Relaxed surfaces of Pb2Mn2O7 (Fd-3m)

Miller indices refer to the conventional cell with roughly a = 10.1 Å. A slab's termination, or an adsorbate's site, needn't be the most stable one. Unless it was free, the lattice is the bulk crystal's, which may come from another functional.

A (111) slab (8 Mn, 28 O and 8 Pb atoms, net moment 17.9 μB), relaxed in RPBE with the first 18 atoms held:
44
Lattice="7.249 0 0 -3.6245 6.2779 0 0 0 24.7779" pbc="T T F"
O 0.406 2.327 10.833
O 3.218 2.327 10.833
O 1.812 4.762 10.833
Mn 1.812 1.046 11.241
Pb 5.437 1.046 11.241
Mn 0 4.185 11.241
Mn 3.625 4.185 11.241
O -1.812 3.608 11.649
O -3.218 6.043 11.649
O -0.406 6.043 11.649
O 1.812 1.515 13.129
O 0.406 3.951 13.129
O 3.218 3.951 13.129
O 5.437 1.046 13.461
Pb 0 0 14.2
Pb 3.625 0 14.2
Pb -1.812 3.139 14.2
Mn 1.812 3.139 14.2
O 1.812 3.139 7.268
O -1.812 3.696 7.357
O -3.142 5.999 7.357
O -0.482 5.999 7.357
Mn -1.812 5.232 8.102
Pb 0.096 2.148 8.349
Pb 3.529 2.148 8.349
Pb 1.812 5.121 8.349
O 5.437 1.046 8.788
O 1.812 0.649 9.414
O -0.344 4.384 9.414
O 3.969 4.384 9.414
O 0.365 2.303 15.264
O 3.26 2.303 15.264
O 1.812 4.811 15.264
O -1.812 5.232 15.331
Mn 0.072 2.134 17.037
Mn 3.553 2.134 17.037
Mn 1.812 5.149 17.037
O 4.067 0.255 17.058
O 6.807 0.255 17.058
O 5.437 2.628 17.058
O 1.812 1.598 17.52
O 0.477 3.91 17.52
O 3.147 3.91 17.52
Pb -1.812 5.232 17.612

A (111) slab (8 Mn, 28 O and 8 Pb atoms, net moment 17.9 μB), relaxed in RPBE with the first 26 atoms held:
44
Lattice="7.249 0 0 -3.6245 6.2779 0 0 0 24.7779" pbc="T T F"
O 1.812 3.139 6.018
O -1.812 3.696 6.107
O -3.142 5.999 6.107
O -0.482 5.999 6.107
Mn -1.812 5.232 6.852
Pb 0.096 2.148 7.099
Pb 3.529 2.148 7.099
Pb 1.812 5.121 7.099
O 5.437 1.046 7.538
O 1.812 0.649 8.164
O -0.344 4.384 8.164
O 3.969 4.384 8.164
O 0.406 2.327 9.583
O 3.218 2.327 9.583
O 1.812 4.762 9.583
Mn 1.812 1.046 9.991
Pb 5.437 1.046 9.991
Mn 0 4.185 9.991
Mn 3.625 4.185 9.991
O -1.812 3.608 10.399
O -3.218 6.043 10.399
O -0.406 6.043 10.399
O 1.812 1.515 11.879
O 0.406 3.951 11.879
O 3.218 3.951 11.879
O 5.437 1.046 12.211
Mn 1.812 3.139 12.828
Pb -1.812 3.206 12.979
Pb -3.566 6.244 12.979
Pb -0.058 6.244 12.979
O 0.361 2.301 13.967
O 3.264 2.301 13.967
O 1.812 4.815 13.967
O -1.812 5.232 14.15
O 4.062 0.252 15.746
O 6.812 0.252 15.746
Mn 0.076 2.136 15.731
Mn 3.549 2.136 15.731
O 5.437 2.634 15.746
Mn 1.812 5.144 15.731
O 1.812 1.596 16.219
O 0.476 3.91 16.219
O 3.149 3.91 16.219
Pb -1.812 5.232 16.43

A (111) slab with O added as an adsorbate (8 Mn, 29 O and 8 Pb atoms, net moment 16 μB), relaxed in RPBE with the first 26 atoms held:
45
Lattice="7.249 0 0 -3.6245 6.2779 0 0 0 24.7779" pbc="T T F"
O 1.812 3.139 6.018
O -1.812 3.696 6.107
O -3.142 5.999 6.107
O -0.482 5.999 6.107
Mn -1.812 5.232 6.852
Pb 0.096 2.148 7.099
Pb 3.529 2.148 7.099
Pb 1.812 5.121 7.099
O 5.437 1.046 7.538
O 1.812 0.649 8.164
O -0.344 4.384 8.164
O 3.969 4.384 8.164
O 0.406 2.327 9.583
O 3.218 2.327 9.583
O 1.812 4.762 9.583
Mn 1.812 1.046 9.991
Pb 5.437 1.046 9.991
Mn 0 4.185 9.991
Mn 3.625 4.185 9.991
O -1.812 3.608 10.399
O -3.218 6.043 10.399
O -0.406 6.043 10.399
O 1.812 1.515 11.879
O 0.406 3.951 11.879
O 3.218 3.951 11.879
O 5.437 1.046 12.211
Mn 1.735 3.094 12.858
Pb 0.09 0.03 13.009
Pb -1.741 3.202 13.009
Pb -0.042 6.254 12.991
O 0.426 2.339 13.915
O 3.25 2.295 13.969
O 1.801 4.806 13.969
O -1.817 5.229 14.165
O 4.035 0.237 15.678
O 6.788 0.274 15.674
Mn 3.436 2.12 15.721
O 5.444 2.603 15.674
Mn 1.741 5.054 15.721
Mn -0.196 1.979 16.184
O 3.117 3.892 16.175
O 1.865 1.548 16.26
O 0.461 3.98 16.26
Pb -1.68 5.308 16.451
O -0.342 1.895 17.771

A (111) slab with Cl added as an adsorbate (1 Cl, 8 Mn, 28 O and 8 Pb atoms, net moment 17.4 μB), relaxed in RPBE with the first 26 atoms held:
45
Lattice="7.249 0 0 -3.6245 6.2779 0 0 0 24.7779" pbc="T T F"
O 1.812 3.139 6.018
O -1.812 3.696 6.107
O -3.142 5.999 6.107
O -0.482 5.999 6.107
Mn -1.812 5.232 6.852
Pb 0.096 2.148 7.099
Pb 3.529 2.148 7.099
Pb 1.812 5.121 7.099
O 5.437 1.046 7.538
O 1.812 0.649 8.164
O -0.344 4.384 8.164
O 3.969 4.384 8.164
O 0.406 2.327 9.583
O 3.218 2.327 9.583
O 1.812 4.762 9.583
Mn 1.812 1.046 9.991
Pb 5.437 1.046 9.991
Mn 0 4.185 9.991
Mn 3.625 4.185 9.991
O -1.812 3.608 10.399
O -3.218 6.043 10.399
O -0.406 6.043 10.399
O 1.812 1.515 11.879
O 0.406 3.951 11.879
O 3.218 3.951 11.879
O 5.437 1.046 12.211
Mn 1.829 3.129 12.829
Pb -3.566 6.244 12.902
Pb 3.571 0.02 13.101
Pb 5.393 3.176 13.101
O 0.373 2.294 13.929
O 1.824 4.808 13.929
O 3.214 2.329 13.965
O -1.87 5.265 14.094
O 4.042 0.238 15.49
O 5.44 2.658 15.49
O 6.804 0.257 15.689
Mn 0.12 2.14 15.686
Mn 1.831 5.105 15.686
Mn 3.631 2.089 15.85
O 0.48 3.908 16.143
O 1.745 1.577 16.206
O 3.132 3.978 16.206
Pb -1.955 5.314 16.438
Cl 4.118 1.808 18.057
